Relaxed point defects in Sr3Ga2O6 (R3c)

Each is one defect in a periodic cell, named by the atoms that it adds and removes. Nearby atoms may have rearranged, and its site needn't be the most stable one. Unless it was free, the lattice is the bulk crystal's, which may come from another functional.

One O vacancy (Ga12O35Sr18, charge +2), relaxed in r2SCAN:
65
Lattice="-5.7125 -9.8943 0 -11.425 0 0 -5.7125 -3.2981 -9.3727" pbc="T T T"
Ga -11.425 -3.455 -9.192
Ga -8.708 -8.123 -9.145
Ga -13.547 -7.89 -9.148
O -18.449 -8.824 -8.894
O -16.814 -11.575 -8.798
O -14.497 -6.442 -8.731
O -9.817 -4.125 -8.587
O -10.008 -9.329 -8.509
Sr -14.196 -11.753 -8.166
Sr -17.336 -6.421 -8.2
Sr -20.303 -11.68 -8.053
O -12.866 -3.819 -8.025
O -13.279 -9.147 -7.895
O -8.513 -6.82 -7.793
O -15.652 -4.169 -7.768
O -11.528 -11.445 -7.689
O -7.265 -4.239 -7.702
Ga -11.48 -9.658 -7.37
Ga -14.117 -5.087 -7.409
Ga -8.861 -5.076 -7.313
Sr -17.226 -9.877 -7.061
O -16.696 -7.673 -6.174
O -15.361 -11.15 -6.014
O -19.21 -10.725 -6.044
Sr -11.348 -3.192 -6.039
Sr -8.768 -8.373 -5.88
O -13.55 -5.834 -5.862
Sr -5.763 -3.337 -5.946
O -11.255 -8.763 -5.806
Sr -14.286 -8.226 -5.705
O -9.742 -5.024 -5.72
Sr -11.431 -6.491 -4.655
Ga -17.175 -6.897 -4.57
Ga -14.509 -11.394 -4.406
Ga -13.956 -1.587 -4.424
O -5.632 -5.101 -4.208
O -7.308 -2.545 -4.203
O -4.164 -2.405 -4.226
O -7.481 -7.329 -4.038
O -12.736 -2.946 -3.998
Sr -11.27 -9.986 -3.655
O -13.883 -9.753 -3.722
Sr -14.464 -4.981 -3.692
Sr -8.533 -4.819 -3.595
O -15.875 -7.42 -3.356
O -8.493 -10.169 -3.133
O -10.054 -7.822 -3.06
O -9.828 -2.253 -3.064
O -13.151 -7.124 -2.997
O -10.928 -4.853 -2.776
Ga -8.334 -8.359 -2.69
Ga -14.458 -8.345 -2.632
Ga -11.425 -3.098 -2.625
Sr -5.691 -3.276 -2.513
O -7.241 -4.796 -1.413
O -3.662 -4.214 -1.374
O -6.018 -1.017 -1.411
Sr -11.507 -6.693 -1.321
Sr -5.584 -6.671 -1.297
Sr -2.954 -1.814 -1.199
Sr -8.469 -1.365 -1.226
O -7.464 -8.3 -1.079
O -12 -2.27 -1.089
O -15.067 -8.936 -1.014
Sr -5.807 -9.927 -0.181

One O vacancy (Ga12O35Sr18, charge +1, atomic moments summing to 0.5 μB), loosely relaxed in r2SCAN:
65
Lattice="-5.7125 -9.8943 0 -11.425 0 0 -5.7125 -3.2981 -9.3727" pbc="T T T"
Ga -14.11 -8.192 -9.287
Ga -11.417 -3.462 -9.213
Ga -8.679 -8.101 -9.141
O -18.431 -8.811 -8.874
O -16.851 -11.584 -8.817
O -14.542 -6.51 -8.614
O -9.792 -4.115 -8.613
O -9.951 -9.325 -8.499
Sr -14.194 -11.734 -8.185
Sr -17.271 -6.426 -8.155
Sr -20.255 -11.687 -8.117
O -12.85 -3.867 -8.054
O -13.214 -9.204 -7.971
O -8.478 -6.806 -7.787
O -11.459 -11.449 -7.722
O -7.244 -4.205 -7.692
O -15.635 -4.147 -7.718
Ga -11.461 -9.641 -7.398
Ga -14.11 -5.12 -7.401
Ga -8.841 -5.058 -7.328
Sr -17.166 -9.885 -7.086
O -19.189 -10.75 -6.075
O -16.649 -7.697 -6.092
O -15.391 -11.262 -6.027
Sr -11.387 -3.235 -6.039
Sr -8.733 -8.39 -5.911
Sr -14.188 -8.166 -5.881
Sr -5.758 -3.316 -5.927
O -11.221 -8.764 -5.812
O -13.504 -5.767 -5.812
O -9.744 -5.04 -5.745
Sr -11.412 -6.501 -4.632
Ga -17.144 -6.908 -4.5
Ga -13.97 -1.581 -4.45
Ga -14.544 -11.353 -4.399
O -5.636 -5.09 -4.218
O -7.338 -2.511 -4.162
O -4.188 -2.369 -4.211
O -7.484 -7.315 -4.039
O -12.763 -2.924 -3.973
O -13.917 -9.656 -3.897
Sr -11.305 -9.969 -3.639
Sr -14.466 -5.004 -3.636
Sr -8.505 -4.826 -3.618
O -8.491 -10.14 -3.187
O -15.941 -7.357 -3.157
O -10.053 -7.814 -3.042
O -13.146 -7.116 -2.957
O -9.881 -2.118 -3.021
O -10.928 -4.808 -2.849
Ga -8.33 -8.35 -2.695
Ga -14.466 -8.357 -2.649
Ga -11.427 -3.064 -2.623
Sr -5.703 -3.291 -2.489
O -7.349 -4.692 -1.399
O -3.651 -4.171 -1.354
O -5.987 -1.037 -1.428
Sr -11.44 -6.634 -1.293
Sr -5.723 -6.566 -1.173
Sr -2.951 -1.774 -1.238
Sr -8.418 -1.526 -1.156
O -7.448 -8.349 -1.09
O -12.013 -2.299 -1.057
O -14.944 -9.091 -1.038
Sr -17.165 -9.938 -0.222

One Sr vacancy (Ga12O36Sr17, charge -2), relaxed in r2SCAN:
65
Lattice="-5.7125 -9.8943 0 -11.425 0 0 -5.7125 -3.2981 -9.3727" pbc="T T T"
Ga -8.849 -8.265 -9.149
Ga -14.153 -7.997 -9.149
Ga -11.273 -3.539 -9.149
O -17.142 -11.657 -8.769
O -18.656 -9.017 -8.769
O -15.612 -9.022 -8.764
O -10.06 -9.597 -8.6
O -14.705 -6.282 -8.603
O -9.513 -3.922 -8.599
Sr -19.804 -11.664 -8.355
Sr -14.272 -11.324 -8.354
Sr -17.336 -6.708 -8.351
O -13.011 -8.821 -7.917
O -8.705 -6.865 -7.915
O -12.555 -4.115 -7.914
O -11.944 -11.463 -7.502
O -6.951 -4.616 -7.507
O -15.378 -3.719 -7.508
Ga -11.467 -9.707 -7.354
Ga -8.71 -5.084 -7.354
Ga -14.096 -5.011 -7.355
Sr -17.138 -9.898 -7.086
O -15.359 -11.205 -6.082
O -19.156 -10.782 -6.081
O -16.893 -7.708 -6.08
Sr -8.613 -8.423 -5.966
Sr -14.405 -8.117 -5.967
Sr -11.247 -3.255 -5.97
O -10.984 -8.872 -5.779
O -13.61 -5.843 -5.779
O -9.673 -5.084 -5.778
Sr -5.709 -3.302 -5.796
Ga -14.508 -11.259 -4.461
Ga -5.846 -6.94 -4.461
Sr -11.423 -6.602 -4.54
Ga -13.917 -1.601 -4.462
O -5.778 -5.148 -4.123
O -4.08 -2.432 -4.122
O -7.282 -2.326 -4.122
O -13.931 -9.533 -4.022
O -7.628 -7.303 -4.018
O -12.712 -2.964 -4.023
Sr -11.27 -10.235 -3.692
Sr -14.655 -4.919 -3.693
Sr -8.35 -4.65 -3.688
O -8.406 -10.163 -3.167
O -16.014 -7.429 -3.17
O -9.854 -2.193 -3.166
O -10.148 -7.951 -2.855
O -13.229 -7.028 -2.851
O -10.889 -4.818 -2.855
Ga -14.484 -8.362 -2.64
Ga -8.366 -8.371 -2.639
Ga -11.42 -3.066 -2.641
Sr -5.791 -6.019 -1.416
O -7.662 -4.437 -1.383
O -3.751 -4.425 -1.384
Sr -3.321 -2.014 -1.415
Sr -8.025 -1.875 -1.42
O -5.721 -1.045 -1.385
Sr -11.421 -6.6 -1.222
O -14.801 -9.338 -1.115
O -7.364 -8.157 -1.114
O -12.108 -2.309 -1.114
Sr -17.138 -9.898 -0.047

One interstitial O atom (Ga12O37Sr18, charge -2), loosely relaxed in r2SCAN:
67
Lattice="-5.7125 -9.8943 0 -11.425 0 0 -5.7125 -3.2981 -9.3727" pbc="T T T"
Ga -8.718 -8.22 -9.353
Sr -11.472 -13.001 -9.285
Ga -14.13 -7.976 -9.077
Ga -11.421 -3.541 -9.133
O -17.15 -11.613 -8.909
O -15.66 -8.951 -8.779
O -9.628 -3.99 -8.789
O -10.088 -9.5 -8.561
O -18.835 -9.214 -8.475
O -14.634 -6.27 -8.485
Sr -14.454 -11.382 -8.405
Sr -17.338 -6.717 -8.399
Sr -19.768 -11.58 -8.279
O -8.613 -6.763 -8.155
O -13.056 -8.727 -7.764
O -7.074 -4.503 -7.664
O -12.546 -3.947 -7.694
O -15.403 -3.705 -7.555
O -12.054 -11.39 -7.497
Ga -8.815 -5.047 -7.452
Ga -11.498 -9.663 -7.321
Ga -14.066 -4.93 -7.281
Sr -17.126 -9.948 -7.02
Sr -8.603 -8.42 -6.245
O -15.427 -11.401 -6.128
O -16.932 -7.638 -6.098
O -19.189 -10.782 -5.929
Sr -14.482 -7.96 -5.878
O -9.703 -5.189 -5.866
Sr -5.771 -3.295 -5.884
O -10.947 -8.928 -5.72
O -13.606 -5.713 -5.672
Sr -11.363 -3.345 -5.561
Sr -11.396 -6.703 -4.709
Ga -14.573 -11.389 -4.514
Ga -5.923 -6.86 -4.485
Ga -8.405 -11.407 -4.341
O -7.328 -2.402 -4.162
O -7.662 -7.425 -4.098
O -6.011 -5.076 -4.085
O -4.325 -2.312 -4.094
O -14.16 -9.635 -4.018
Sr -8.581 -4.791 -3.679
O -12.946 -2.802 -3.679
Sr -11.382 -9.933 -3.498
Sr -14.246 -4.991 -3.375
O -9.956 -2.479 -3.364
O -15.982 -7.283 -3.272
O -11.081 -4.874 -3.228
O -8.604 -10.174 -2.956
O -13.162 -7.249 -2.961
O -10.172 -7.799 -2.807
Ga -14.582 -8.372 -2.686
Ga -8.433 -8.352 -2.65
Ga -11.553 -3.244 -2.446
Sr -5.868 -3.188 -2.406
O -7.665 -4.543 -1.361
O -4.141 -4.416 -1.363
Sr -5.797 -6.326 -1.275
Sr -8.831 -1.621 -1.273
O -6.304 -1.039 -1.303
Sr -11.539 -6.46 -1.216
O -12.876 -4.228 -1.216
Sr -2.68 -2.023 -1.194
O -15.038 -9.087 -1.074
O -7.428 -8.175 -1.114
O -11.402 -1.971 -1.058

One interstitial O atom (Ga12O37Sr18, charge -1, atomic moments summing to 0.9 μB), loosely relaxed in r2SCAN:
67
Lattice="-5.7125 -9.8943 0 -11.425 0 0 -5.7125 -3.2981 -9.3727" pbc="T T T"
Sr -11.444 -12.953 -9.289
Ga -8.73 -8.225 -9.315
Ga -14.084 -7.965 -9.064
Ga -11.477 -3.575 -9.145
O -17.163 -11.637 -8.96
O -9.694 -4.041 -8.799
O -15.537 -9.043 -8.723
O -10.056 -9.54 -8.577
O -18.807 -9.205 -8.478
O -14.697 -6.268 -8.503
Sr -14.476 -11.501 -8.426
Sr -19.762 -11.592 -8.26
Sr -17.316 -6.656 -8.348
O -8.579 -6.776 -8.114
O -12.875 -8.484 -7.766
O -7.126 -4.453 -7.71
O -12.612 -3.951 -7.714
O -12.118 -11.32 -7.484
O -15.458 -3.704 -7.506
Ga -8.854 -5.049 -7.449
Ga -11.47 -9.624 -7.317
Ga -14.124 -4.944 -7.277
Sr -17.1 -9.96 -7.03
Sr -8.547 -8.448 -6.203
O -15.465 -11.47 -6.145
O -16.833 -7.651 -6.107
O -19.148 -10.821 -5.894
Sr -14.405 -8.028 -5.9
O -9.729 -5.158 -5.858
Sr -5.858 -3.252 -5.887
O -10.888 -8.913 -5.712
O -13.632 -5.722 -5.672
Sr -11.486 -3.32 -5.566
Sr -11.404 -6.68 -4.836
Ga -14.642 -11.439 -4.529
Ga -17.209 -6.878 -4.485
Ga -8.507 -11.374 -4.335
O -4.514 -2.091 -4.167
O -7.515 -7.45 -4.107
O -5.869 -5.093 -4.076
O -7.595 -2.7 -4.118
O -14.117 -9.728 -4.021
Sr -8.555 -5.031 -3.664
O -13.146 -2.834 -3.612
Sr -11.323 -9.728 -3.406
Sr -14.286 -5.111 -3.371
O -11.139 -4.779 -3.297
O -10.168 -2.319 -3.325
O -15.866 -7.293 -3.237
O -13.031 -7.376 -2.992
O -8.646 -10.129 -2.933
O -10.006 -7.569 -2.881
Ga -14.505 -8.447 -2.681
Ga -8.341 -8.323 -2.658
Sr -5.874 -3.172 -2.458
Ga -11.678 -3.205 -2.442
O -7.685 -4.515 -1.378
O -4.102 -4.364 -1.351
Sr -5.784 -6.278 -1.268
Sr -8.805 -1.677 -1.292
O -6.33 -1.046 -1.341
Sr -11.459 -6.465 -1.2
O -12.809 -4.286 -1.206
Sr -2.732 -2.02 -1.174
O -14.973 -9.144 -1.068
O -7.378 -8.153 -1.106
O -11.483 -1.932 -1.065

One interstitial Sr atom (Ga12O36Sr19, charge +2), loosely relaxed in r2SCAN:
67
Lattice="-5.7125 -9.8943 0 -11.425 0 0 -5.7125 -3.2981 -9.3727" pbc="T T T"
Ga -8.83 -8.198 -9.2
Ga -14.11 -8.041 -9.204
Ga -11.333 -3.552 -9.199
O -17.28 -11.716 -8.696
O -10.052 -9.529 -8.655
O -15.49 -9.106 -8.693
O -18.64 -8.861 -8.698
O -14.645 -6.317 -8.655
O -9.568 -3.945 -8.657
Sr -14.323 -11.432 -8.352
Sr -19.876 -11.562 -8.347
Sr -17.208 -6.689 -8.348
O -12.831 -8.589 -7.93
O -8.994 -6.82 -7.924
O -12.442 -4.382 -7.919
O -11.932 -11.409 -7.55
Sr -11.422 -6.596 -7.642
O -6.998 -4.63 -7.552
O -15.338 -3.749 -7.551
Ga -11.416 -9.698 -7.349
Ga -14.113 -5.05 -7.348
Ga -8.737 -5.04 -7.349
Sr -17.137 -9.894 -7.061
O -15.3 -11.152 -6.097
O -19.142 -10.851 -6.092
O -16.969 -7.679 -6.091
Sr -8.471 -8.41 -5.965
Sr -14.476 -8.248 -5.969
Sr -11.328 -3.131 -5.965
O -10.941 -8.665 -5.87
O -13.46 -5.986 -5.871
O -9.869 -5.138 -5.869
Sr -5.708 -3.299 -5.908
Ga -14.453 -11.295 -4.49
Ga -5.841 -6.871 -4.485
Ga -13.98 -1.621 -4.487
Sr -11.425 -6.593 -4.31
O -5.689 -5.083 -4.133
O -7.269 -2.425 -4.135
O -4.179 -2.382 -4.133
O -13.866 -9.59 -3.945
O -7.612 -7.212 -3.943
O -12.8 -2.984 -3.943
Sr -11.23 -10.023 -3.675
Sr -14.49 -5.054 -3.68
Sr -8.554 -4.714 -3.675
O -8.465 -10.115 -3.273
O -15.952 -7.398 -3.274
O -9.859 -2.275 -3.284
O -10.147 -7.927 -2.731
O -13.217 -7.037 -2.727
O -10.909 -4.823 -2.728
Ga -11.419 -3.064 -2.65
Ga -14.487 -8.357 -2.648
Ga -8.368 -8.366 -2.648
Sr -5.713 -3.297 -2.499
O -7.511 -4.558 -1.409
O -3.72 -4.231 -1.409
O -5.91 -1.109 -1.407
Sr -5.816 -6.489 -1.34
Sr -2.896 -1.795 -1.344
Sr -8.428 -1.615 -1.347
O -14.966 -9.219 -1.099
O -7.382 -8.35 -1.099
Sr -11.422 -6.597 -1.087
O -11.923 -2.219 -1.099
Sr -17.138 -9.893 -0.009

One interstitial Ga atom (Ga13O36Sr18, charge +3), loosely relaxed in r2SCAN:
67
Lattice="-5.7125 -9.8943 0 -11.425 0 0 -5.7125 -3.2981 -9.3727" pbc="T T T"
Ga -8.876 -8.207 -9.217
Ga -11.361 -3.556 -9.147
O -17.029 -11.61 -8.994
O -18.697 -9.079 -8.987
Ga -14.093 -7.912 -9.048
Sr -19.539 -11.472 -8.821
O -10.146 -9.521 -8.799
O -15.637 -8.88 -8.721
O -14.698 -6.16 -8.532
Sr -17.323 -6.826 -8.432
O -9.704 -3.946 -8.413
Sr -14.436 -11.326 -8.311
O -13.073 -8.957 -7.864
O -8.607 -6.889 -7.946
O -12.675 -3.849 -7.855
O -7.088 -4.567 -7.825
Ga -11.379 -9.483 -7.384
Ga -8.775 -5.146 -7.354
Ga -14.085 -4.901 -7.265
O -11.482 -11.368 -7.184
O -15.373 -3.496 -7.242
Sr -17.272 -9.936 -7.111
Ga -9.868 -11.746 -6.379
O -19.671 -10.756 -6.193
O -15.48 -11.285 -6.095
O -17.068 -7.716 -6.067
Sr -14.515 -8.195 -5.944
Sr -11.209 -3.41 -5.861
O -10.853 -8.749 -5.806
O -13.615 -5.848 -5.769
Sr -6.179 -3.734 -5.812
Sr -8.542 -8.028 -5.748
O -9.508 -5.305 -5.692
Sr -11.48 -6.626 -4.76
Ga -14.536 -11.464 -4.528
O -4.371 -2.081 -4.542
Ga -17.076 -6.899 -4.433
Ga -8.314 -11.315 -4.343
O -13.902 -9.782 -4.077
O -12.886 -2.78 -4.051
O -7.453 -2.718 -4.091
O -5.407 -5.124 -4.028
O -7.32 -7.17 -3.676
Sr -11.333 -9.7 -3.528
Sr -14.221 -5.198 -3.468
Sr -8.784 -4.882 -3.398
O -15.74 -7.441 -3.273
O -9.935 -2.393 -3.282
O -11.365 -4.798 -3.079
O -8.538 -10.104 -3.015
O -9.893 -7.589 -3.017
O -12.937 -7.491 -2.856
Ga -14.413 -8.586 -2.729
Ga -11.567 -2.999 -2.712
Ga -8.275 -8.315 -2.543
Sr -5.624 -3.213 -2.545
Sr -5.871 -6.402 -1.435
O -3.645 -4.101 -1.423
Sr -8.393 -1.807 -1.386
O -5.902 -1.083 -1.383
Sr -11.303 -6.496 -1.296
O -7.533 -4.413 -1.292
O -14.9 -9.404 -1.163
O -11.896 -2.222 -1.106
Sr -2.838 -1.739 -0.997
O -7.374 -8.333 -0.944
Sr -17.047 -9.875 -0.003

One interstitial Ga atom (Ga13O36Sr18, charge +1), relaxed in r2SCAN:
67
Lattice="-5.7125 -9.8943 0 -11.425 0 0 -5.7125 -3.2981 -9.3727" pbc="T T T"
Ga -8.907 -8.079 -9.191
Ga -14.062 -8.087 -9.149
Ga -11.333 -3.528 -9.136
O -15.607 -9.041 -8.812
O -17.532 -11.734 -8.677
O -10.07 -9.453 -8.692
O -14.571 -6.336 -8.694
O -18.715 -8.655 -8.587
O -9.541 -3.733 -8.599
Sr -17.08 -6.704 -8.363
Sr -14.183 -11.291 -8.292
Ga -11.408 -6.511 -8.328
Sr -20.057 -11.528 -8.237
O -9.338 -6.642 -7.989
O -13.085 -9.006 -7.828
O -12.195 -4.611 -7.807
O -11.68 -11.464 -7.618
O -7.011 -4.689 -7.635
O -15.222 -3.842 -7.565
Ga -11.405 -9.661 -7.354
Ga -13.982 -5.151 -7.343
Ga -8.783 -4.943 -7.34
Sr -17.171 -9.878 -7.106
O -15.303 -11.104 -6.071
O -19.203 -10.72 -6.058
Sr -8.517 -8.307 -6.05
O -16.923 -7.676 -6.09
Sr -14.461 -8.281 -5.857
Sr -5.67 -3.374 -5.917
Sr -11.256 -3.135 -5.932
O -10.907 -8.817 -5.8
O -13.597 -6.009 -5.776
O -9.68 -4.965 -5.747
Sr -11.417 -6.594 -4.569
Ga -19.726 -11.465 -4.474
Ga -14.438 -11.347 -4.475
Ga -5.825 -6.894 -4.477
O -4.195 -2.397 -4.167
O -5.662 -5.113 -4.09
O -7.248 -2.477 -4.147
O -7.599 -7.261 -3.97
O -12.785 -2.909 -3.996
O -13.858 -9.675 -3.849
Sr -14.438 -5.01 -3.684
Sr -11.219 -10.023 -3.642
Sr -8.565 -4.772 -3.592
O -15.976 -7.476 -3.255
O -9.84 -2.317 -3.26
O -8.525 -10.141 -3.183
O -10.153 -7.861 -2.775
O -13.208 -7.075 -2.842
O -11.022 -4.848 -2.834
Ga -8.394 -8.363 -2.654
Ga -11.442 -3.076 -2.678
Ga -14.477 -8.369 -2.628
Sr -5.7 -3.318 -2.451
O -3.587 -4.132 -1.46
O -7.496 -4.7 -1.389
Sr -5.819 -6.556 -1.33
Sr -8.422 -1.578 -1.344
O -5.899 -1.095 -1.348
Sr -11.503 -6.591 -1.165
Sr -2.86 -1.72 -1.238
O -14.966 -9.189 -1.059
O -7.398 -8.39 -1.101
O -11.885 -2.235 -1.111
Sr -11.413 -0.029 -0.032

One interstitial Ga atom (Ga13O36Sr18, charge +2, atomic moments summing to 0.8 μB), relaxed in r2SCAN:
67
Lattice="-5.7125 -9.8943 0 -11.425 0 0 -5.7125 -3.2981 -9.3727" pbc="T T T"
Ga -8.953 -8.145 -9.186
Ga -14.002 -7.972 -9.181
Ga -11.325 -3.676 -9.179
O -10.067 -9.58 -8.733
O -14.701 -6.291 -8.734
O -9.525 -3.898 -8.709
O -17.416 -11.868 -8.594
O -15.306 -9.135 -8.6
O -18.722 -8.687 -8.6
Sr -19.92 -11.521 -8.362
Sr -14.326 -11.462 -8.36
Sr -17.17 -6.691 -8.393
O -9.51 -6.769 -7.951
O -12.555 -8.171 -7.919
O -12.229 -4.849 -7.939
O -12.005 -11.32 -7.568
O -7.042 -4.754 -7.593
O -15.22 -3.731 -7.595
Ga -11.38 -9.624 -7.37
Ga -11.428 -6.604 -7.408
Ga -14.074 -5.126 -7.379
Ga -8.824 -5.04 -7.373
Sr -17.141 -9.899 -7.072
O -15.319 -11.155 -6.102
O -19.152 -10.818 -6.104
O -16.982 -7.683 -6.126
Sr -8.47 -8.387 -5.976
Sr -11.32 -3.142 -5.983
Sr -14.49 -8.24 -5.95
Sr -5.709 -3.306 -5.926
O -10.845 -8.854 -5.788
O -13.681 -5.956 -5.79
O -9.735 -4.978 -5.779
Ga -14.436 -11.309 -4.515
Ga -5.844 -6.853 -4.532
Ga -13.987 -1.624 -4.512
Sr -11.419 -6.599 -4.348
O -7.23 -2.408 -4.159
O -4.164 -2.434 -4.155
O -5.727 -5.07 -4.144
O -12.769 -2.963 -3.967
O -13.874 -9.597 -3.941
O -7.596 -7.237 -3.941
Sr -11.234 -10.062 -3.669
Sr -14.504 -5.014 -3.664
Sr -8.515 -4.711 -3.65
O -15.907 -7.377 -3.376
O -8.503 -10.123 -3.298
O -9.826 -2.313 -3.31
Ga -8.386 -8.381 -2.656
Ga -14.479 -8.333 -2.666
O -10.158 -7.918 -2.684
O -13.198 -7.027 -2.688
O -10.912 -4.841 -2.683
Ga -11.397 -3.075 -2.666
Sr -5.712 -3.297 -2.453
Sr -5.811 -6.578 -1.422
O -7.467 -4.655 -1.417
O -3.665 -4.165 -1.43
Sr -2.829 -1.77 -1.378
Sr -8.483 -1.542 -1.386
O -5.982 -1.091 -1.424
O -15.038 -9.162 -1.125
O -7.383 -8.412 -1.115
Sr -11.426 -6.599 -1.074
O -11.87 -2.182 -1.129
Sr -5.717 -9.893 -0.011

O in place of one Sr atom (Ga12O37Sr17, charge -2), relaxed in r2SCAN:
66
Lattice="-5.7125 -9.8943 0 -11.425 0 0 -5.7125 -3.2981 -9.3727" pbc="T T T"
Ga -14.065 -8.285 -9.241
Ga -8.78 -8.024 -9.197
Ga -11.607 -3.686 -9.186
O -15.423 -9.44 -8.789
O -18.508 -8.638 -8.841
O -9.778 -3.816 -8.702
O -17.757 -11.868 -8.645
O -9.889 -9.378 -8.51
O -14.701 -6.664 -8.546
Sr -17.356 -6.425 -8.17
Sr -20.385 -11.735 -8.116
Sr -13.899 -11.518 -8.075
O -12.929 -8.975 -7.895
O -8.698 -6.716 -7.845
O -12.349 -4.67 -7.761
O -7.281 -4.267 -7.703
O -15.317 -4.165 -7.599
Ga -8.986 -4.947 -7.407
O -11.483 -11.311 -7.339
Sr -17.237 -9.97 -7.287
Ga -11.288 -9.505 -7.257
Ga -13.978 -5.385 -7.327
Sr -14.609 -8.354 -6.169
O -15.361 -11.099 -6.071
O -17.115 -7.765 -6.065
Sr -11.399 -3.09 -6.121
O -19.181 -10.874 -6.035
Sr -8.447 -8.408 -6.028
Sr -5.686 -3.388 -6.02
O -9.784 -4.881 -5.761
O -10.83 -8.708 -5.691
O -13.75 -6.159 -5.686
Sr -11.453 -6.546 -4.653
Ga -14.455 -11.307 -4.469
Ga -5.895 -6.891 -4.454
Ga -13.994 -1.648 -4.395
O -7.225 -2.414 -4.312
O -5.774 -5.085 -4.222
O -4.191 -2.47 -4.201
O -13.893 -9.533 -4.079
O -7.683 -7.237 -3.96
O -12.735 -3.014 -3.985
Sr -11.309 -10.127 -3.69
Sr -14.588 -4.949 -3.681
Sr -8.464 -4.69 -3.687
O -8.435 -10.142 -3.192
O -16.013 -7.407 -3.245
O -9.801 -2.266 -3.22
Ga -14.393 -8.205 -2.883
O -10.302 -7.992 -2.853
O -13.184 -6.881 -2.881
O -10.807 -4.935 -2.82
Ga -8.531 -8.322 -2.676
Ga -11.355 -3.209 -2.706
Sr -5.763 -3.247 -2.296
O -7.418 -4.855 -1.417
O -3.772 -4.271 -1.419
O -6.372 -1.063 -1.432
Sr -11.468 -6.673 -1.169
O -14.58 -8.91 -1.149
O -7.653 -8.349 -1.07
Sr -5.726 -6.84 -1.091
O -11.632 -2.414 -1.085
Sr -9.245 -1.436 -0.923
Sr -2.071 -0.941 -0.91
O -16.036 -9.101 -0.82

O in place of one Sr atom (Ga12O37Sr17, charge -4), relaxed in r2SCAN:
66
Lattice="-5.7125 -9.8943 0 -11.425 0 0 -5.7125 -3.2981 -9.3727" pbc="T T T"
Ga -8.951 -8.158 -9.204
Ga -14.085 -8.008 -9.199
Ga -11.31 -3.652 -9.187
O -17.391 -11.794 -8.659
O -15.534 -9.095 -8.746
O -18.715 -8.843 -8.695
O -10.031 -9.577 -8.573
O -14.77 -6.374 -8.528
O -9.541 -3.757 -8.486
Sr -17.296 -6.705 -8.288
Sr -19.962 -11.604 -8.229
Sr -14.165 -11.312 -8.198
O -9.162 -6.89 -7.857
O -12.97 -8.606 -7.823
O -12.21 -4.589 -7.843
O -7.14 -4.862 -7.434
O -15.015 -3.789 -7.381
O -11.963 -11.209 -7.277
Ga -11.424 -9.478 -7.313
Ga -13.875 -5.201 -7.349
Ga -8.936 -5.133 -7.338
Sr -17.164 -9.918 -7.176
Sr -5.682 -3.356 -6.164
Sr -8.455 -8.43 -6.077
O -17.095 -7.758 -6.055
Sr -11.267 -3.1 -6.119
O -15.331 -11.033 -6.029
O -19.079 -10.845 -6.029
Sr -14.589 -8.223 -6.029
O -10.798 -8.778 -5.748
O -13.657 -6.051 -5.742
O -9.773 -4.931 -5.721
Sr -11.417 -6.577 -4.739
Ga -14.413 -11.279 -4.435
Ga -5.89 -6.875 -4.445
Ga -13.953 -1.651 -4.421
O -7.223 -2.441 -4.262
O -4.17 -2.433 -4.258
O -5.705 -5.074 -4.245
O -13.791 -9.525 -4.057
O -12.721 -3.059 -4.084
O -7.708 -7.214 -4.033
Sr -11.277 -10.194 -3.77
Sr -14.58 -4.907 -3.758
Sr -8.39 -4.687 -3.701
O -15.995 -7.571 -3.341
O -9.902 -2.164 -3.257
O -8.316 -10.115 -3.238
O -10.382 -8.007 -2.962
O -13.168 -6.798 -2.977
O -10.74 -4.983 -2.922
Ga -8.608 -8.307 -2.775
Ga -14.293 -8.202 -2.804
Ga -11.353 -3.282 -2.795
Sr -5.704 -3.288 -2.268
O -3.702 -4.345 -1.477
O -5.781 -1.024 -1.461
O -7.583 -4.533 -1.42
Sr -11.459 -6.64 -1.233
O -14.519 -8.801 -1.133
O -7.949 -8.138 -1.113
O -11.803 -2.737 -1.144
Sr -5.549 -7.657 -0.991
Sr -9.628 -1.203 -0.892
Sr -1.948 -0.895 -0.857
O -17.114 -9.815 -0.368

O in place of one Sr atom (Ga12O37Sr17, charge -1, atomic moments summing to 0.9 μB), loosely relaxed in r2SCAN:
66
Lattice="-5.7125 -9.8943 0 -11.425 0 0 -5.7125 -3.2981 -9.3727" pbc="T T T"
Ga -14.063 -8.289 -9.249
Ga -8.779 -8.071 -9.212
Ga -11.625 -3.676 -9.175
O -18.478 -8.603 -8.884
O -15.41 -9.441 -8.773
O -9.785 -3.81 -8.763
O -17.803 -11.833 -8.722
O -14.667 -6.691 -8.482
O -9.783 -9.447 -8.4
Sr -17.359 -6.413 -8.161
Sr -13.921 -11.509 -8.111
Sr -20.284 -11.78 -8.012
O -12.872 -9.036 -7.975
O -8.72 -6.712 -7.919
O -12.387 -4.578 -7.705
O -7.297 -4.257 -7.703
O -15.337 -4.18 -7.625
Ga -9.009 -4.949 -7.458
O -11.436 -11.375 -7.429
Sr -17.243 -9.962 -7.294
Ga -11.263 -9.553 -7.262
Ga -13.985 -5.373 -7.281
Sr -14.585 -8.363 -6.212
O -15.347 -11.078 -6.082
Sr -8.481 -8.396 -6.065
O -17.096 -7.77 -6.075
O -19.152 -10.877 -5.998
Sr -5.695 -3.418 -6.014
Sr -11.368 -3.077 -6.038
O -9.796 -4.908 -5.803
O -10.873 -8.768 -5.679
O -13.758 -6.162 -5.651
Sr -11.459 -6.566 -4.65
Ga -14.444 -11.288 -4.479
Ga -5.907 -6.904 -4.465
Ga -13.988 -1.628 -4.353
O -7.198 -2.372 -4.345
O -5.772 -5.095 -4.216
O -4.183 -2.467 -4.191
O -13.905 -9.515 -4.054
O -7.707 -7.227 -4.012
O -12.743 -2.999 -3.925
Sr -14.588 -4.935 -3.666
Sr -8.467 -4.692 -3.738
Sr -11.308 -10.104 -3.632
O -16.076 -7.442 -3.207
O -9.774 -2.278 -3.241
O -8.433 -10.134 -3.143
Ga -14.429 -8.169 -2.915
O -10.295 -7.981 -2.856
O -10.805 -4.93 -2.853
O -13.206 -6.88 -2.828
Ga -8.516 -8.291 -2.691
Ga -11.329 -3.203 -2.693
Sr -5.767 -3.221 -2.321
O -7.473 -4.758 -1.441
O -3.963 -4.534 -1.392
O -6.485 -1.083 -1.387
O -14.741 -9.007 -1.171
Sr -11.435 -6.645 -1.176
O -7.6 -8.251 -1.1
Sr -5.711 -6.625 -1.097
O -11.553 -2.389 -1.075
Sr -9.106 -1.6 -0.914
Sr -1.934 -0.836 -0.889
O -16.113 -9.08 -0.803
